Relaxed structures from a DFT study of these cases:
- an O vacancy with 2 N in place of 2 O beside it near the interface of amorphous HfO2 on amorphous In2O3
- an O vacancy near the interface of amorphous HfO2 on amorphous In2O3

They can include metastable forms and reference structures, such as a clean host or a free molecule. Learned potentials proposed many of the starting structures, and made any amorphous part.

A periodic cell (Hf40In52N2O155, charge +4), relaxed in r2SCAN:
249
Lattice="11 0 0 0 11 0 0 0 26.2338" pbc="T T T"
O 7.694 3.809 0.037
O 10.863 9.594 0.042
Hf 5.721 5.493 0.345
O 9.487 7.274 0.338
Hf 7.656 8.225 0.276
O 5.735 9.495 0.339
O 3.964 6.447 0.371
O 10.897 4.631 0.459
O 0.966 0.951 0.555
In 1.781 5.712 0.612
In 9.727 0.303 0.66
O 7.655 0.993 0.735
O 2.659 3.761 0.914
O 2.707 9.873 1.058
In 3.99 8.291 1.308
In 5.663 0.375 1.448
In 0.702 2.944 1.375
O 3.734 1.385 1.598
O 6.644 7.034 1.58
O 8.608 9.487 1.657
O 9.847 2.042 1.939
In 10.783 8.398 1.882
O 1.713 7.395 2.013
In 7.876 2.914 2.076
O 5.537 4.611 2.108
In 2.091 0.24 2.487
O 6.085 2.031 2.699
In 4.2 3.091 2.746
O 1.026 4.872 2.86
O 0.206 10.219 3.072
O 8.168 4.722 3.182
O 1.317 2.035 3.269
O 4.336 7.505 3.312
In 7.49 9.306 3.348
O 5.609 10.25 3.31
In 10.12 5.381 3.54
In 6.314 6.056 3.46
O 10.083 7.49 3.68
In 2.393 6.469 3.756
In 10.262 1.501 3.975
O 8.237 2.034 4.131
O 3.514 4.554 4.163
O 7.144 7.663 4.446
O 2.681 10.593 4.497
In 6.331 0.985 4.632
In 1.615 3.634 4.626
O 4.315 2.027 4.678
O 10.455 3.519 4.819
In 4.271 9.078 4.805
In 0.8 9.595 5.028
O 7.918 10.485 4.974
O 2.285 8.071 5.212
In 8.134 3.76 5.327
O 6.321 5.094 5.395
O 1.326 5.622 5.524
O 9.209 5.563 5.648
In 8.917 7.579 5.57
O 10.733 0.48 5.71
In 4.776 3.712 5.856
In 3.211 0.865 6.152
O 6.672 2.479 6.248
O 5.112 10.704 6.178
O 1.845 2.573 6.434
O 10.363 8.862 6.454
O 4.613 7.922 6.621
In 9.018 10.553 6.685
In 10.794 4.822 6.792
In 2.64 6.728 6.91
O 4.128 5.194 7.235
In 5.971 6.336 7.172
O 7.561 7.881 7.164
O 4.221 2.294 7.499
In 0.353 1.565 7.556
O 9.806 3.091 7.574
O 1.903 10.861 7.615
In 6.052 1.38 7.913
In 5.726 9.346 7.851
O 1.49 4.949 8.095
O 7.433 10.75 8.093
O 10.162 0.045 8.421
O 9.822 5.95 8.436
O 1.584 7.639 8.431
In 2.916 3.564 8.489
O 7.206 5.139 8.583
In 0.447 9.333 8.561
In 8.207 7.191 9.048
O 4.741 10.896 9.046
O 5.934 7.675 9.138
In 9.025 3.94 9.313
O 1.538 2.074 9.378
In 0.611 6.111 9.532
In 2.731 0.274 9.614
O 6.552 2.253 9.719
O 9.63 8.735 9.671
O 4.095 4.188 10.047
In 8.683 10.761 10
In 6.104 4.294 10.141
O 1.475 9.836 10.426
O 10.671 4.439 10.498
O 9.446 1.734 10.586
In 5.579 0.783 10.917
O 6.777 10.05 10.911
In 0.429 2.544 11.153
O 7.955 4.155 11.198
O 7.927 7.16 11.165
In 5.769 7.861 11.193
O 3.601 1.08 11.391
O 0.566 6.996 11.387
O 3.656 7.253 11.463
In 3.664 5.187 11.807
In 9.733 8.11 11.762
O 1.876 4.161 11.864
O 5.789 5.696 11.859
In 2.056 8.494 11.912
O 9.115 10.119 12.109
In 8.416 2.443 12.307
O 6.696 1.302 12.616
In 0.143 5.229 12.586
In 7.717 5.604 12.713
O 0.919 1.239 12.858
O 10.273 3.39 12.965
In 2.965 2.063 13.11
O 6.047 8.649 13.135
In 7.261 10.347 13.154
O 4.301 3.682 13.277
O 9.459 6.595 13.342
O 0.315 8.747 13.323
O 3.265 9.137 13.508
In 10.448 10.629 13.601
O 9.198 1.332 14.001
O 7.266 3.795 14.166
O 1.665 3.433 14.34
O 0.791 6.134 14.419
N 4.851 6.151 14.587
O 3.697 0.774 14.707
Hf 0.085 2.314 14.671
Hf 4.796 8.3 14.656
Hf 5.352 3.966 14.918
O 9.185 9.243 14.911
N 3.704 6.484 14.974
In 2.24 10.159 14.95
Hf 10.513 7.639 15.075
O 6.968 0.16 15.183
O 0.553 0.305 15.318
Hf 2.119 5.021 15.415
Hf 7.969 2.099 15.536
O 9.685 3.432 15.608
O 6.459 8.308 15.815
O 1.308 8.416 15.875
O 3.623 3.766 16.07
O 9.181 6.25 16.116
O 5.913 2.374 16.176
Hf 4.955 0.509 16.287
O 3.834 9.395 16.284
O 9.159 0.908 16.613
O 6.047 5.202 16.556
Hf 8.264 10.066 16.638
O 0.92 2.35 16.67
Hf 7.27 6.956 16.967
Hf 9.402 4.563 17.217
O 1.541 4.984 17.248
O 7.995 3.105 17.424
O 10.28 9.886 17.371
O 6.21 10.448 17.498
Hf 0.13 0.67 17.597
O 3.621 1.092 17.65
O 8.596 8.251 17.551
Hf 2.574 2.988 17.732
Hf 2.343 8.43 17.662
Hf 6.349 3.971 18.09
O 0.491 7.415 18.053
O 1.648 10.19 18.209
O 7.837 5.447 18.399
O 4.486 3.359 18.583
O 6.35 7.636 18.736
O 10.574 4.402 18.781
O 2.868 6.71 18.94
Hf 10.099 8.658 18.985
O 8.214 10.303 18.951
O 1.507 1.624 19.063
O 10.026 1.565 19.086
Hf 1.049 5.829 19.262
Hf 6.321 9.648 19.305
O 3.641 9.068 19.397
Hf 3.018 0.159 19.547
O 2.167 3.978 19.566
O 5.051 0.08 19.913
O 9.042 7.298 20.006
O 6.081 4.618 20.099
Hf 0.182 2.945 20.153
Hf 7.201 6.473 20.294
O 10.435 10.087 20.393
Hf 8.85 0.616 20.453
Hf 4.122 3.699 20.511
O 7.185 1.929 20.616
O 0.498 7.626 20.563
Hf 3.69 7.437 20.669
O 3.585 1.793 20.904
O 0.312 5.01 21.12
O 5.554 7.387 21.186
O 7.087 10.31 21.191
O 8.528 5.181 21.285
O 1.938 10.802 21.277
O 9.538 2.567 21.375
O 3.421 5.275 21.586
Hf 5.664 0.919 21.672
Hf 7.478 3.607 21.845
Hf 0.765 9.24 21.83
Hf 9.896 6.624 21.9
O 1.029 2.556 21.972
O 7.83 7.636 22.105
O 2.641 8.22 22.096
O 5.381 2.993 22.176
O 9.246 0.258 22.44
O 9.966 8.627 22.7
O 4.241 0.025 22.77
Hf 2.478 1.205 22.789
O 6.363 5.133 22.859
Hf 1.294 4.532 22.961
Hf 8.058 9.672 22.958
O 0.696 6.576 23.102
Hf 10.202 1.9 23.312
Hf 6.369 7.073 23.395
O 2.982 3.092 23.49
Hf 4.411 4.631 23.501
O 6.762 0.553 23.571
O 8.179 3.066 23.615
O 4.44 6.71 23.686
O 6.151 9.07 23.693
O 0.78 0.698 23.8
O 1.071 9.132 23.922
O 10.797 3.788 23.99
O 9.308 6.348 23.96
Hf 2.516 7.441 24.061
O 2.545 5.339 24.364
Hf 4.961 10.436 24.603
O 3.088 0.712 24.832
Hf 10.411 7.969 24.771
O 3.428 9.1 24.945
O 8.555 9.124 24.864
O 9.324 1.315 25.065
Hf 7.37 1.921 25.134
O 5.043 4.01 25.31
In 9.359 4.793 25.333
O 6.842 6.69 25.316
Hf 1.684 10.369 25.527
O 1.175 7.293 25.627
O 5.441 1.229 25.654
In 3.621 2.429 25.87

A periodic cell (Hf40In52N2O155, charge +2), relaxed in r2SCAN:
249
Lattice="11 0 0 0 11 0 0 0 26.2338" pbc="T T T"
O 7.743 3.71 0.024
O 10.865 9.549 0.033
Hf 7.682 8.18 0.286
O 5.746 9.458 0.321
O 10.939 4.588 0.433
Hf 5.693 5.46 0.378
O 3.954 6.407 0.441
O 9.507 7.244 0.351
O 1.008 0.902 0.551
In 1.803 5.681 0.587
In 9.761 0.264 0.665
O 7.672 0.926 0.738
O 2.683 3.712 0.974
O 2.719 9.786 1.079
In 4.079 8.264 1.337
In 5.671 0.344 1.432
In 0.72 2.924 1.412
O 3.738 1.325 1.596
O 6.612 7.056 1.616
O 8.629 9.446 1.675
O 9.861 2.008 1.922
In 10.778 8.358 1.906
O 1.661 7.324 2.029
In 7.883 2.89 2.079
O 5.551 4.597 2.151
In 2.093 0.205 2.478
O 6.07 2.017 2.661
In 4.168 3.078 2.736
O 1.002 4.821 2.891
O 0.213 10.192 3.076
O 8.182 4.705 3.175
O 1.33 2.003 3.292
O 4.313 7.494 3.335
O 5.621 10.215 3.29
In 7.509 9.274 3.372
In 6.37 6.027 3.483
In 10.121 5.363 3.593
O 10.08 7.476 3.719
In 2.365 6.45 3.786
In 10.258 1.47 3.964
O 8.227 2.007 4.097
O 3.479 4.545 4.188
O 7.181 7.635 4.479
O 2.69 10.583 4.497
In 6.321 0.982 4.598
O 4.314 2.036 4.668
In 1.563 3.629 4.676
O 10.413 3.469 4.804
In 4.256 9.069 4.804
O 7.918 10.485 4.976
In 0.815 9.606 5.057
O 2.269 8.055 5.241
In 8.187 3.706 5.369
O 6.334 5.088 5.412
O 1.281 5.612 5.572
In 8.961 7.559 5.631
O 10.732 0.476 5.709
O 9.208 5.535 5.664
In 4.758 3.747 5.852
In 3.204 0.878 6.155
O 6.67 2.478 6.2
O 5.116 10.735 6.158
O 1.833 2.554 6.447
O 10.389 8.884 6.48
O 4.627 7.946 6.592
In 9.021 10.553 6.693
In 10.745 4.91 6.948
In 2.625 6.731 6.972
In 6.008 6.383 7.148
O 7.598 7.914 7.178
O 4.169 5.225 7.301
O 4.224 2.349 7.472
In 0.345 1.576 7.57
O 9.741 3.103 7.552
O 1.901 10.872 7.611
In 6.037 1.389 7.844
In 5.748 9.381 7.818
O 1.526 4.942 8.131
O 7.428 10.79 8.066
O 10.02 6.328 8.348
O 10.153 0.074 8.429
O 1.654 7.649 8.538
In 2.938 3.562 8.565
O 7.281 5.16 8.555
In 0.374 9.257 8.602
O 4.734 10.979 8.999
In 8.242 7.164 9.081
O 5.933 7.717 9.065
O 1.526 2.086 9.415
In 8.796 3.573 9.393
In 2.696 0.253 9.623
O 6.694 2.364 9.571
In 0.689 6.027 9.666
O 9.528 8.844 9.709
In 6.013 4.397 10.041
In 8.652 10.822 10.018
O 4.055 3.918 10.238
O 10.441 4.414 10.339
O 1.362 9.9 10.439
O 9.375 1.795 10.643
In 5.601 0.925 10.836
O 6.734 10.141 10.855
In 5.625 8.029 11.088
In 0.441 2.725 11.16
O 7.809 7.294 11.189
O 3.551 7.391 11.222
O 7.779 4.242 11.303
O 3.632 0.902 11.426
O 0.365 7.125 11.386
O 1.696 4.675 11.536
O 5.636 5.861 11.474
In 9.594 8.218 11.798
In 3.651 5.296 11.923
In 1.973 8.518 11.88
O 9.046 10.232 12.183
In 8.382 2.611 12.422
O 6.698 1.372 12.547
In 0.002 5.41 12.647
In 7.373 5.805 12.728
O 0.992 1.383 12.837
O 10.324 3.508 12.941
O 5.9 8.819 13.087
In 7.156 10.444 13.143
In 3.103 1.901 13.17
O 4.496 3.423 13.207
O 0.236 8.832 13.336
O 9.31 6.675 13.387
O 3.152 8.885 13.578
In 10.435 10.739 13.637
O 9.307 1.504 14.029
O 1.764 3.585 14.175
O 7.348 3.758 14.233
N 4.076 5.96 14.177
N 5.595 6.108 14.223
O 0.745 6.153 14.508
Hf 0.193 2.461 14.647
Hf 4.809 8.013 14.571
O 3.769 0.54 14.742
Hf 5.363 4.153 14.856
Hf 10.43 7.698 15.021
O 9.146 9.354 14.98
In 2.252 9.994 15.012
O 7.055 0.415 15.196
Hf 2.385 5.165 15.222
O 0.662 0.354 15.273
Hf 8.075 2.309 15.58
O 9.809 3.66 15.629
O 6.462 8.322 15.749
O 3.651 3.64 15.945
O 1.082 8.47 15.944
Hf 5.079 0.796 16.238
O 6.031 2.587 16.312
O 9.067 6.562 16.296
O 3.683 8.649 16.272
O 9.312 1.022 16.558
O 0.981 2.412 16.61
Hf 8.27 10.253 16.618
O 5.89 5.346 16.768
Hf 7.111 7.067 17.055
Hf 9.437 4.759 17.241
O 1.872 5.107 17.151
O 6.017 10.414 17.308
O 10.186 9.897 17.446
Hf 0.189 0.688 17.517
O 8.118 3.263 17.463
O 3.679 1.132 17.608
Hf 2.603 3.131 17.645
Hf 2.283 8.353 17.654
O 8.152 8.59 17.941
Hf 6.354 4.009 18.108
O 0.433 7.305 18.088
O 1.677 10.234 18.055
O 7.812 5.541 18.459
O 4.484 3.397 18.586
O 10.698 4.413 18.698
O 8.021 10.928 18.756
O 6.082 7.652 18.931
O 1.577 1.682 18.988
Hf 10.069 8.572 18.975
O 10.147 1.547 19.093
O 2.894 6.723 19.087
Hf 6.457 9.744 19.125
O 3.567 9.172 19.284
Hf 3.045 0.219 19.429
Hf 1.1 5.823 19.353
O 2.195 4.009 19.579
O 5.092 0.042 19.868
O 9.031 7.248 20.045
Hf 0.258 2.933 20.136
O 6.093 4.552 20.172
Hf 7.17 6.44 20.337
Hf 8.884 0.68 20.427
O 10.332 9.991 20.354
Hf 4.128 3.646 20.546
Hf 3.85 7.67 20.537
O 0.476 7.592 20.575
O 7.193 1.909 20.704
O 3.622 1.741 20.897
O 0.287 4.968 21.131
O 7.15 10.214 21.103
O 1.913 10.773 21.199
O 8.496 5.143 21.337
O 9.601 2.529 21.364
O 5.496 7.057 21.387
Hf 5.678 0.839 21.649
O 3.266 4.918 21.842
Hf 0.773 9.212 21.804
Hf 7.447 3.573 21.911
Hf 9.896 6.571 21.916
O 1.12 2.528 21.956
O 2.676 8.132 22.017
O 7.816 7.57 22.132
O 5.363 2.903 22.237
O 9.256 0.204 22.431
O 9.978 8.572 22.702
O 4.245 10.93 22.737
Hf 2.493 1.12 22.792
Hf 8.054 9.613 22.92
Hf 1.346 4.478 22.975
O 6.381 4.984 23.053
O 0.724 6.507 23.098
Hf 10.22 1.825 23.307
Hf 6.359 6.975 23.432
O 6.771 0.448 23.547
O 8.218 2.963 23.625
Hf 4.41 4.498 23.596
O 2.977 2.923 23.724
O 6.137 8.98 23.66
O 0.796 0.618 23.767
O 4.445 6.57 23.812
O 1.108 9.073 23.876
O 10.811 3.699 23.98
O 9.336 6.29 23.98
Hf 2.528 7.357 24.024
O 2.504 5.26 24.469
Hf 4.968 10.359 24.59
O 3.109 0.555 24.838
Hf 10.419 7.929 24.771
O 8.543 9.059 24.848
O 3.453 8.99 24.936
O 9.342 1.221 25.058
Hf 7.388 1.834 25.14
In 9.393 4.69 25.309
O 5.022 3.931 25.439
O 6.858 6.635 25.372
Hf 1.72 10.241 25.543
O 5.447 1.161 25.625
O 1.204 7.301 25.616
In 3.561 2.333 25.869

A periodic cell (Hf40In52N2O155, charge +3, net moment 1 μB), relaxed in r2SCAN:
249
Lattice="11 0 0 0 11 0 0 0 26.2338" pbc="T T T"
O 7.72 3.757 0.039
O 10.858 9.556 0.018
O 9.513 7.24 0.327
Hf 7.681 8.181 0.27
O 5.747 9.448 0.323
O 10.944 4.599 0.429
Hf 5.754 5.429 0.367
O 4 6.374 0.431
In 1.832 5.666 0.52
O 0.996 0.902 0.558
In 9.755 0.269 0.672
O 7.665 0.951 0.745
O 2.684 3.705 0.962
O 2.712 9.786 1.069
In 4.048 8.242 1.3
In 5.668 0.333 1.436
In 0.716 2.926 1.402
O 3.738 1.318 1.594
O 6.661 7.023 1.602
O 8.626 9.454 1.65
O 9.857 2.017 1.937
In 10.797 8.339 1.866
O 1.69 7.298 1.988
In 7.874 2.885 2.083
O 5.58 4.567 2.143
In 2.092 0.196 2.473
O 6.078 1.992 2.686
In 4.19 3.061 2.722
O 1.001 4.796 2.885
O 0.219 10.161 3.049
O 8.18 4.695 3.19
O 1.317 1.984 3.288
O 4.336 7.472 3.315
In 7.502 9.271 3.336
O 5.614 10.208 3.296
In 6.325 6.036 3.473
In 10.124 5.359 3.562
In 2.39 6.423 3.738
O 10.077 7.469 3.683
In 10.259 1.484 3.981
O 8.232 2.01 4.121
O 3.506 4.527 4.157
O 7.143 7.647 4.462
O 2.682 10.566 4.499
In 6.326 0.959 4.618
In 1.603 3.603 4.638
O 4.309 2.01 4.667
O 10.439 3.484 4.847
In 4.267 9.052 4.796
In 0.799 9.566 5.014
O 7.929 10.465 4.954
O 2.28 8.037 5.195
In 8.146 3.735 5.334
O 6.326 5.081 5.403
O 1.32 5.599 5.528
In 8.922 7.564 5.578
O 10.744 0.457 5.705
O 9.21 5.549 5.654
In 4.774 3.703 5.841
In 3.209 0.85 6.149
O 6.672 2.463 6.226
O 5.112 10.693 6.163
O 1.846 2.559 6.446
O 10.372 8.848 6.455
O 4.609 7.916 6.617
In 9.022 10.538 6.672
In 10.79 4.831 6.819
In 2.632 6.718 6.912
O 4.133 5.189 7.236
In 5.978 6.34 7.165
O 7.572 7.883 7.165
O 4.226 2.295 7.481
In 0.355 1.565 7.569
O 9.807 3.092 7.58
O 1.905 10.867 7.629
In 5.733 9.35 7.841
In 6.052 1.376 7.897
O 1.495 4.953 8.107
O 7.434 10.757 8.063
O 10.158 0.048 8.409
O 9.835 5.976 8.447
O 1.586 7.638 8.444
In 2.928 3.568 8.488
O 7.218 5.141 8.559
In 0.438 9.328 8.567
O 4.738 10.907 9.036
In 8.203 7.196 9.063
O 5.941 7.69 9.122
In 9.02 3.925 9.327
O 1.551 2.09 9.396
In 2.73 0.283 9.629
In 0.629 6.101 9.569
O 6.586 2.25 9.691
O 9.607 8.768 9.673
In 8.683 10.806 9.99
O 4.079 4.108 10.088
In 6.089 4.288 10.092
O 1.446 9.863 10.427
O 10.642 4.468 10.505
O 9.485 1.782 10.563
In 5.596 0.794 10.906
O 6.805 10.073 10.87
In 0.483 2.639 11.178
O 7.935 4.177 11.201
O 7.898 7.216 11.192
In 5.756 7.935 11.179
O 3.619 1.02 11.428
O 0.506 7.055 11.392
O 3.661 7.311 11.421
O 5.786 5.731 11.678
O 1.847 4.377 11.821
In 3.71 5.223 11.835
In 9.687 8.174 11.769
In 2.031 8.503 11.888
O 9.116 10.208 12.121
In 8.454 2.477 12.28
O 6.738 1.331 12.578
In 0.114 5.318 12.64
In 7.63 5.627 12.723
O 0.961 1.32 12.87
O 10.298 3.457 12.966
O 5.939 8.839 13.114
In 3.034 2.017 13.166
O 4.396 3.593 13.23
In 7.275 10.409 13.2
O 0.235 8.792 13.315
O 9.393 6.635 13.366
O 3.147 9.052 13.55
In 10.472 10.723 13.596
O 9.244 1.455 14.007
O 7.281 3.906 14.197
N 5.268 6.205 14.219
O 1.702 3.508 14.303
O 0.706 6.127 14.544
N 3.974 6.106 14.644
Hf 4.735 8.188 14.588
O 3.748 0.661 14.718
Hf 0.112 2.418 14.695
Hf 5.28 4.196 14.913
O 9.089 9.365 14.925
Hf 10.44 7.708 15.025
In 2.238 10.118 15.026
O 7.017 0.419 15.198
O 0.594 0.357 15.307
Hf 2.269 5.11 15.334
Hf 8.02 2.334 15.516
O 9.746 3.661 15.611
O 6.381 8.3 15.763
O 1.121 8.482 15.901
O 3.608 3.609 15.999
Hf 5.04 0.796 16.242
O 5.988 2.6 16.24
O 9.065 6.566 16.29
O 3.675 8.987 16.28
O 9.263 1.073 16.549
Hf 8.251 10.295 16.615
O 0.914 2.405 16.669
O 5.912 5.356 16.698
Hf 7.121 7.092 17.067
Hf 9.4 4.754 17.241
O 1.778 5.064 17.237
O 6.049 10.451 17.32
O 8.057 3.266 17.429
O 10.167 9.904 17.394
Hf 0.132 0.703 17.568
O 3.636 1.117 17.622
Hf 2.279 8.419 17.641
Hf 2.572 3.072 17.702
O 8.153 8.613 17.914
Hf 6.329 4.035 18.099
O 0.435 7.343 18.055
O 1.609 10.231 18.131
O 7.787 5.549 18.445
O 4.477 3.388 18.588
O 10.64 4.435 18.719
O 8.04 10.922 18.769
O 6.086 7.663 18.913
O 1.544 1.671 19.034
O 2.886 6.746 19.03
Hf 10.068 8.596 18.957
O 10.1 1.595 19.105
Hf 6.458 9.76 19.135
Hf 1.091 5.831 19.31
O 3.569 9.183 19.288
Hf 3.029 0.217 19.471
O 2.182 4.005 19.595
O 5.088 0.054 19.875
O 9.015 7.277 20.021
Hf 0.229 2.962 20.161
O 6.074 4.579 20.155
Hf 7.161 6.46 20.34
O 10.336 10.017 20.333
Hf 8.867 0.697 20.448
O 0.466 7.6 20.547
Hf 3.829 7.662 20.519
Hf 4.126 3.658 20.553
O 7.184 1.93 20.702
O 3.615 1.751 20.906
O 0.287 4.984 21.125
O 7.153 10.242 21.108
O 1.907 10.786 21.223
O 8.493 5.156 21.311
O 9.582 2.552 21.39
O 5.489 7.103 21.37
Hf 5.673 0.857 21.657
O 3.267 4.947 21.831
Hf 0.762 9.216 21.785
Hf 7.452 3.59 21.913
Hf 9.893 6.581 21.896
O 1.103 2.539 21.968
O 2.663 8.145 21.995
O 7.811 7.582 22.122
O 5.36 2.925 22.232
O 9.267 0.215 22.441
O 9.973 8.582 22.681
O 4.242 10.948 22.743
Hf 2.485 1.137 22.806
Hf 8.058 9.627 22.92
Hf 1.339 4.494 22.97
O 6.373 5.014 23.022
O 0.722 6.529 23.085
Hf 10.216 1.847 23.328
Hf 6.346 7.001 23.42
O 6.771 0.476 23.549
O 8.207 2.998 23.64
Hf 4.409 4.519 23.59
O 2.975 2.946 23.714
O 6.142 9.004 23.657
O 0.793 0.65 23.8
O 4.434 6.592 23.791
O 1.104 9.097 23.856
O 10.808 3.726 23.983
O 9.339 6.301 23.959
Hf 2.525 7.382 24.001
O 2.5 5.28 24.468
Hf 4.965 10.369 24.591
Hf 10.421 7.938 24.749
O 3.107 0.568 24.84
O 8.551 9.067 24.836
O 3.449 9.001 24.931
O 9.33 1.249 25.073
Hf 7.375 1.856 25.143
In 9.388 4.723 25.315
O 6.865 6.642 25.347
O 5.041 3.922 25.416
Hf 1.707 10.257 25.534
O 5.445 1.16 25.635
O 1.21 7.322 25.601
In 3.57 2.339 25.863

A periodic cell (Hf40In52N2O155, charge +4), relaxed in r2SCAN:
249
Lattice="11 0 0 0 11 0 0 0 26.2338" pbc="T T T"
O 7.701 3.793 0.032
O 10.866 9.582 0.029
Hf 5.73 5.478 0.341
O 9.497 7.264 0.329
Hf 7.666 8.21 0.268
O 5.74 9.482 0.332
O 10.905 4.62 0.442
O 3.973 6.429 0.377
O 0.97 0.938 0.547
In 1.79 5.698 0.593
In 9.734 0.291 0.659
O 7.659 0.98 0.73
O 2.665 3.745 0.912
O 2.711 9.859 1.051
In 3.997 8.279 1.299
In 5.666 0.364 1.441
In 0.704 2.935 1.367
O 3.738 1.372 1.59
O 6.653 7.025 1.576
O 8.613 9.477 1.652
O 9.847 2.035 1.935
In 10.788 8.385 1.872
O 1.715 7.38 2.001
In 7.876 2.908 2.072
O 5.55 4.6 2.108
In 2.092 0.232 2.476
O 6.086 2.02 2.695
In 4.202 3.083 2.735
O 1.021 4.862 2.855
O 0.208 10.208 3.059
O 8.171 4.715 3.184
O 1.316 2.026 3.263
O 4.339 7.501 3.31
In 7.493 9.302 3.342
O 5.61 10.244 3.308
In 10.121 5.381 3.54
In 6.314 6.053 3.457
In 2.395 6.463 3.746
O 10.087 7.49 3.681
In 10.263 1.504 3.972
O 8.236 2.03 4.133
O 3.515 4.55 4.152
O 7.146 7.66 4.444
O 2.679 10.592 4.494
In 6.329 0.982 4.632
In 1.615 3.631 4.615
O 4.317 2.027 4.676
O 10.453 3.518 4.821
In 4.27 9.079 4.802
In 0.796 9.59 5.016
O 7.911 10.477 4.977
O 2.285 8.069 5.204
In 8.132 3.759 5.323
O 6.321 5.095 5.397
O 1.327 5.621 5.517
In 8.914 7.58 5.573
O 10.73 0.478 5.705
O 9.208 5.564 5.651
In 4.771 3.714 5.852
In 3.208 0.869 6.148
O 5.106 10.706 6.181
O 6.67 2.479 6.251
O 1.842 2.575 6.422
O 10.361 8.865 6.453
O 4.61 7.926 6.627
In 9.013 10.557 6.683
In 10.798 4.822 6.786
In 2.636 6.731 6.904
O 4.126 5.199 7.228
In 5.97 6.34 7.171
O 7.556 7.887 7.168
In 0.351 1.574 7.546
O 4.213 2.305 7.507
O 9.806 3.102 7.581
O 1.901 10.871 7.615
In 6.048 1.397 7.926
In 5.716 9.354 7.858
O 1.491 4.962 8.092
O 7.428 10.76 8.104
O 10.156 0.053 8.417
O 9.814 5.96 8.439
O 1.586 7.653 8.428
In 2.926 3.588 8.505
In 0.448 9.347 8.549
O 7.199 5.159 8.599
In 8.194 7.204 9.059
O 4.738 10.908 9.054
O 5.936 7.694 9.159
In 9.031 3.974 9.313
O 1.534 2.093 9.366
In 0.606 6.128 9.523
In 2.728 0.3 9.61
O 6.52 2.281 9.737
O 9.634 8.739 9.674
In 8.673 10.761 9.997
O 4.091 4.287 10.051
In 6.099 4.328 10.17
O 1.464 9.863 10.419
O 10.693 4.451 10.503
O 9.435 1.742 10.574
In 5.561 0.801 10.931
O 6.75 10.054 10.933
In 0.411 2.54 11.136
O 7.956 4.181 11.2
O 7.929 7.18 11.188
In 5.777 7.898 11.222
O 3.586 1.143 11.379
O 0.589 6.982 11.394
O 3.655 7.299 11.495
In 3.665 5.248 11.836
In 9.74 8.115 11.761
O 1.922 4.09 11.88
O 5.797 5.749 11.923
In 2.033 8.523 11.904
O 9.093 10.135 12.097
In 8.411 2.454 12.286
O 6.694 1.323 12.618
In 0.193 5.221 12.611
In 7.742 5.609 12.739
O 0.909 1.268 12.861
O 10.26 3.414 12.956
In 2.939 2.213 13.057
O 5.974 8.699 13.181
In 7.246 10.359 13.163
O 4.321 3.794 13.306
O 0.274 8.769 13.283
O 9.486 6.601 13.354
O 3.191 9.158 13.532
In 10.427 10.661 13.577
O 9.188 1.369 13.99
O 7.247 3.869 14.189
O 1.629 3.516 14.367
O 0.84 6.182 14.419
O 3.683 0.932 14.661
Hf 0.089 2.349 14.671
Hf 4.704 8.368 14.697
N 3.908 6.387 14.932
O 9.158 9.261 14.898
In 2.244 10.332 14.917
Hf 5.327 4.002 14.981
Hf 10.53 7.672 15.041
O 6.972 0.197 15.177
O 0.497 0.328 15.298
Hf 7.972 2.143 15.514
Hf 2.17 5.09 15.47
O 9.684 3.463 15.605
O 6.378 8.181 15.759
O 1.314 8.525 15.809
N 3.398 6.929 15.948
O 5.907 2.436 16.115
O 3.602 3.759 16.1
O 9.207 6.294 16.151
O 3.902 9.659 16.177
Hf 4.938 0.532 16.251
O 5.993 5.256 16.521
O 9.169 0.951 16.605
Hf 8.285 10.129 16.626
O 0.932 2.312 16.665
Hf 7.284 6.97 16.974
Hf 9.417 4.578 17.221
O 1.448 4.909 17.261
O 10.288 9.874 17.342
O 7.973 3.138 17.407
O 6.228 10.46 17.456
Hf 0.149 0.652 17.595
Hf 2.379 8.345 17.557
O 8.535 8.32 17.573
O 3.657 1.122 17.658
Hf 2.556 2.974 17.741
O 0.537 7.416 18.011
Hf 6.334 4.012 18.08
O 1.701 10.18 18.105
O 7.821 5.461 18.38
O 4.481 3.395 18.575
O 10.529 4.396 18.821
O 6.332 7.634 18.75
O 2.878 6.632 18.939
O 8.231 10.378 18.922
Hf 10.121 8.643 18.958
O 1.512 1.591 19.062
O 10.041 1.558 19.085
Hf 1.052 5.802 19.256
O 3.616 9.018 19.325
Hf 6.373 9.657 19.259
Hf 3.016 0.113 19.497
O 2.15 3.95 19.576
O 5.048 0.012 19.904
O 9.044 7.297 19.984
O 6.092 4.607 20.098
Hf 0.188 2.929 20.155
Hf 7.2 6.471 20.3
O 10.456 10.062 20.358
Hf 8.862 0.622 20.454
Hf 4.126 3.676 20.514
O 0.5 7.598 20.532
O 7.19 1.914 20.615
Hf 3.694 7.434 20.623
O 3.61 1.764 20.882
O 0.317 4.994 21.125
O 5.538 7.326 21.204
O 7.111 10.292 21.17
O 8.528 5.169 21.272
O 1.955 10.772 21.253
O 9.546 2.553 21.382
O 3.401 5.215 21.617
Hf 5.666 0.891 21.651
Hf 7.481 3.593 21.846
Hf 0.777 9.214 21.808
Hf 9.905 6.602 21.886
O 1.048 2.535 21.967
O 7.828 7.617 22.092
O 2.647 8.188 22.068
O 5.387 2.971 22.17
O 9.271 0.232 22.433
O 9.973 8.605 22.677
O 4.251 0.003 22.761
Hf 2.49 1.178 22.775
O 6.371 5.107 22.871
Hf 8.066 9.655 22.943
Hf 1.312 4.515 22.954
O 0.706 6.562 23.091
Hf 10.216 1.879 23.314
Hf 6.367 7.055 23.389
O 2.992 3.056 23.514
Hf 4.418 4.605 23.505
O 6.773 0.535 23.555
O 8.189 3.055 23.616
O 4.446 6.681 23.701
O 6.157 9.052 23.68
O 0.794 0.679 23.793
O 9.318 6.329 23.947
O 1.08 9.117 23.901
O 10.81 3.766 23.981
Hf 2.522 7.422 24.044
O 2.545 5.319 24.372
Hf 4.968 10.417 24.597
O 3.098 0.681 24.824
Hf 10.418 7.953 24.756
O 8.562 9.103 24.848
O 3.435 9.076 24.934
O 9.33 1.296 25.06
Hf 7.374 1.903 25.127
O 5.048 3.99 25.319
In 9.365 4.766 25.314
O 6.85 6.677 25.312
Hf 1.69 10.346 25.516
O 5.446 1.212 25.643
O 1.185 7.288 25.615
In 3.616 2.411 25.855
